Relaxed structures: Ba2CuP2

In Ba2CuP2, every Cu atom was replaced by Zn or Hg. Each began in the structure of Ba2CuP2, and the atoms and the lattice relaxed within its symmetry.

Ba2ZnP2 (Cmc21), relaxed in PBEsol (VASP):
{"group": "Cmc2_1", "cell": {"a": 4.236, "b": 17.463, "c": 7.731}, "sites": [["Ba", "4a", 0, 0.0326, 0.5128], ["Ba", "4a", 0, 0.2097, 0.833], ["P", "4a", 0, 0.1606, 0.2265], ["P", "4a", 0, 0.4279, 0.3173], ["Zn", "4a", 0, 0.3865, 0.6144]]}
